Relaxed structures from a DFT study of these cases:
- Hf in place of one Cu atom in the top plane of the Cu(100) surface
- Hf in place of one Cu atom 1.8 Å below the Cu(100) surface
- Hf in place of one Cu atom 3.6 Å below the Cu(100) surface
- Hf in place of one Cu atom 5.4 Å below the Cu(100) surface

They can include metastable forms, forms that only their symmetry keeps from distorting, and reference structures, such as a clean host or a free molecule. Many lattices were held, and may come from another functional. Learned potentials proposed many of the starting structures, and made any amorphous part.

A slab (62 Cu and 1 Hf atoms), relaxed in rev-vdW-DF2 with the first 18 atoms held:
63
Lattice="7.6515 0 0 0 7.6515 0 0 0 24.3" pbc="T T F"
Cu 1.275 1.275 5.5
Cu 3.826 1.275 5.5
Cu 6.376 1.275 5.5
Cu 1.275 3.826 5.5
Cu 3.826 3.826 5.5
Cu 6.376 3.826 5.5
Cu 1.275 6.376 5.5
Cu 3.826 6.376 5.5
Cu 6.376 6.376 5.5
Cu 0 0 7.303
Cu 2.55 0 7.303
Cu 5.101 0 7.303
Cu 0 2.55 7.303
Cu 2.55 2.55 7.303
Cu 5.101 2.55 7.303
Cu 0 5.101 7.303
Cu 2.55 5.101 7.303
Cu 5.101 5.101 7.303
Cu 1.273 1.273 9.11
Cu 3.828 1.273 9.111
Cu 6.376 1.274 9.113
Cu 1.273 3.828 9.111
Cu 3.828 3.828 9.111
Cu 6.376 3.827 9.113
Cu 1.274 6.376 9.113
Cu 3.827 6.376 9.113
Cu 6.376 6.376 9.109
Cu -0.001 -0.001 10.923
Cu 5.102 -0.001 10.923
Cu 2.549 2.549 10.897
Cu 5.103 2.55 10.917
Cu 7.648 2.55 10.917
Cu 2.55 5.103 10.917
Cu 5.101 5.101 10.923
Cu 7.651 5.102 10.923
Cu 2.55 7.648 10.917
Cu 1.283 1.283 12.71
Cu 3.817 1.283 12.71
Cu 6.376 1.276 12.731
Cu 1.283 3.817 12.71
Cu 3.816 3.816 12.71
Cu 6.375 3.825 12.732
Cu 1.276 6.376 12.731
Cu 3.825 6.375 12.732
Cu 6.376 6.376 12.73
Cu 2.55 0.024 14.516
Cu 5.079 2.55 14.514
Cu 0.024 2.55 14.516
Cu 2.549 5.079 14.514
Cu 5.103 5.104 14.534
Cu 7.649 5.104 14.535
Cu 5.104 7.649 14.535
Cu 7.649 7.65 14.536
Cu 2.55 2.551 14.567
Cu 1.254 1.254 16.325
Cu 3.851 1.253 16.324
Cu 6.377 1.335 16.296
Cu 6.376 3.767 16.295
Cu 1.252 3.852 16.324
Cu 3.85 3.85 16.323
Cu 1.335 6.377 16.296
Cu 3.767 6.376 16.295
Hf 6.377 6.377 16.575

A slab (62 Cu and 1 Hf atoms), relaxed in rev-vdW-DF2 with the first 18 atoms held:
63
Lattice="7.6515 0 0 0 7.6515 0 0 0 24.3" pbc="T T F"
Cu 1.275 1.275 5.5
Cu 3.826 1.275 5.5
Cu 6.376 1.275 5.5
Cu 1.275 3.826 5.5
Cu 3.826 3.826 5.5
Cu 6.376 3.826 5.5
Cu 1.275 6.376 5.5
Cu 3.826 6.376 5.5
Cu 6.376 6.376 5.5
Cu 0 0 7.303
Cu 2.55 0 7.303
Cu 5.101 0 7.303
Cu 0 2.55 7.303
Cu 2.55 2.55 7.303
Cu 5.101 2.55 7.303
Cu 0 5.101 7.303
Cu 2.55 5.101 7.303
Cu 5.101 5.101 7.303
Cu 1.273 1.273 9.12
Cu 3.826 1.277 9.117
Cu 6.379 1.273 9.12
Cu 1.277 3.826 9.117
Cu 3.826 3.826 9.09
Cu 6.375 3.826 9.117
Cu 1.273 6.379 9.12
Cu 3.826 6.375 9.117
Cu 6.379 6.379 9.12
Cu 0 0 10.944
Cu 2.557 0 10.931
Cu 5.095 0 10.931
Cu 0 2.557 10.931
Cu 2.56 2.561 10.912
Cu 5.091 2.561 10.912
Cu 0 5.095 10.931
Cu 2.561 5.091 10.912
Cu 5.091 5.091 10.912
Cu 1.31 1.31 12.725
Cu 6.342 1.309 12.725
Cu 1.31 6.342 12.724
Cu 6.342 6.342 12.724
Cu 3.826 1.286 12.756
Cu 1.286 3.826 12.756
Cu 3.826 3.826 12.76
Cu 6.366 3.825 12.756
Cu 3.826 6.366 12.756
Cu 2.595 0.001 14.603
Cu 5.057 0.001 14.603
Cu 2.544 2.545 14.6
Cu 5.107 2.545 14.6
Cu 0 2.594 14.603
Cu 0 5.056 14.602
Cu 2.544 5.108 14.6
Cu 5.107 5.107 14.599
Hf 0 7.65 14.648
Cu 3.825 1.282 16.377
Cu 1.282 3.827 16.377
Cu 3.826 3.827 16.359
Cu 6.37 3.826 16.377
Cu 3.826 6.37 16.377
Cu 1.309 1.311 16.493
Cu 6.341 1.31 16.493
Cu 1.311 6.342 16.494
Cu 6.342 6.341 16.494

A slab (62 Cu and 1 Hf atoms), relaxed in rev-vdW-DF2 with the first 18 atoms held:
63
Lattice="7.6515 0 0 0 7.6515 0 0 0 24.3" pbc="T T F"
Cu 1.275 1.275 5.5
Cu 3.826 1.275 5.5
Cu 6.376 1.275 5.5
Cu 1.275 3.826 5.5
Cu 3.826 3.826 5.5
Cu 6.376 3.826 5.5
Cu 1.275 6.376 5.5
Cu 3.826 6.376 5.5
Cu 6.376 6.376 5.5
Cu 0 0 7.303
Cu 2.55 0 7.303
Cu 5.101 0 7.303
Cu 0 2.55 7.303
Cu 2.55 2.55 7.303
Cu 5.101 2.55 7.303
Cu 0 5.101 7.303
Cu 2.55 5.101 7.303
Cu 5.101 5.101 7.303
Cu 1.276 1.276 9.134
Cu 3.831 1.276 9.111
Cu 6.373 1.276 9.111
Cu 1.276 3.83 9.111
Cu 3.843 3.843 9.105
Cu 6.361 3.843 9.105
Cu 1.276 6.373 9.111
Cu 3.843 6.361 9.105
Cu 6.361 6.361 9.105
Cu 2.593 2.593 10.9
Cu 5.102 2.554 10.944
Cu 7.612 2.592 10.899
Cu 2.554 5.102 10.944
Cu 7.648 5.103 10.944
Cu 2.593 7.612 10.899
Cu 5.103 7.648 10.944
Cu 7.613 7.613 10.899
Cu 5.102 5.102 10.973
Hf 1.278 1.277 12.775
Cu 3.88 1.276 12.803
Cu 6.328 1.277 12.803
Cu 3.819 3.82 12.799
Cu 6.383 3.82 12.799
Cu 1.276 3.88 12.803
Cu 1.277 6.327 12.802
Cu 3.819 6.383 12.799
Cu 6.383 6.384 12.799
Cu 5.103 5.103 14.632
Cu 2.593 2.593 14.69
Cu 5.104 2.556 14.656
Cu 7.615 2.593 14.69
Cu 2.556 5.104 14.656
Cu 7.647 5.104 14.656
Cu 2.593 7.615 14.691
Cu 5.104 7.647 14.656
Cu 7.615 7.615 14.691
Cu 1.279 1.279 16.383
Cu 3.835 1.278 16.436
Cu 6.374 1.278 16.437
Cu 1.278 3.835 16.436
Cu 3.842 3.843 16.443
Cu 6.365 3.842 16.444
Cu 1.278 6.374 16.437
Cu 3.842 6.366 16.444
Cu 6.365 6.365 16.445

A slab (62 Cu and 1 Hf atoms), relaxed in rev-vdW-DF2 with the first 18 atoms held:
63
Lattice="7.6515 0 0 0 7.6515 0 0 0 24.3" pbc="T T F"
Cu 1.275 1.275 5.5
Cu 3.826 1.275 5.5
Cu 6.376 1.275 5.5
Cu 1.275 3.826 5.5
Cu 3.826 3.826 5.5
Cu 6.376 3.826 5.5
Cu 1.275 6.376 5.5
Cu 3.826 6.376 5.5
Cu 6.376 6.376 5.5
Cu 0 0 7.303
Cu 2.55 0 7.303
Cu 5.101 0 7.303
Cu 0 2.55 7.303
Cu 2.55 2.55 7.303
Cu 5.101 2.55 7.303
Cu 0 5.101 7.303
Cu 2.55 5.101 7.303
Cu 5.101 5.101 7.303
Cu 1.306 1.306 9.101
Cu 3.826 1.281 9.139
Cu 6.345 1.306 9.101
Cu 1.28 3.826 9.139
Cu 3.825 3.826 9.141
Cu 6.37 3.826 9.139
Cu 1.306 6.346 9.101
Cu 6.345 6.346 9.101
Cu 3.826 6.371 9.139
Hf 0 0 11.008
Cu 2.601 0.001 10.993
Cu 5.05 0.001 10.993
Cu 2.548 2.55 10.985
Cu 5.102 2.549 10.985
Cu -0.001 2.601 10.993
Cu 2.548 5.104 10.985
Cu 5.102 5.103 10.985
Cu 7.65 5.05 10.993
Cu 3.825 1.287 12.84
Cu 1.285 3.827 12.84
Cu 3.825 3.827 12.826
Cu 6.364 3.827 12.84
Cu 3.825 6.366 12.84
Cu 1.317 1.32 12.885
Cu 6.332 1.319 12.885
Cu 1.317 6.334 12.885
Cu 6.332 6.334 12.885
Cu 7.65 0.001 14.634
Cu 2.561 0.002 14.675
Cu 5.088 0.001 14.675
Cu 2.566 2.569 14.694
Cu 5.082 2.569 14.694
Cu 7.65 2.564 14.675
Cu 2.566 5.085 14.694
Cu 5.082 5.085 14.694
Cu 7.65 5.091 14.675
Cu 1.27 1.274 16.421
Cu 3.824 1.279 16.441
Cu 6.378 1.273 16.421
Cu 1.276 3.828 16.441
Cu 6.373 3.827 16.441
Cu 1.271 6.381 16.421
Cu 3.825 6.376 16.441
Cu 6.379 6.381 16.421
Cu 3.824 3.828 16.494
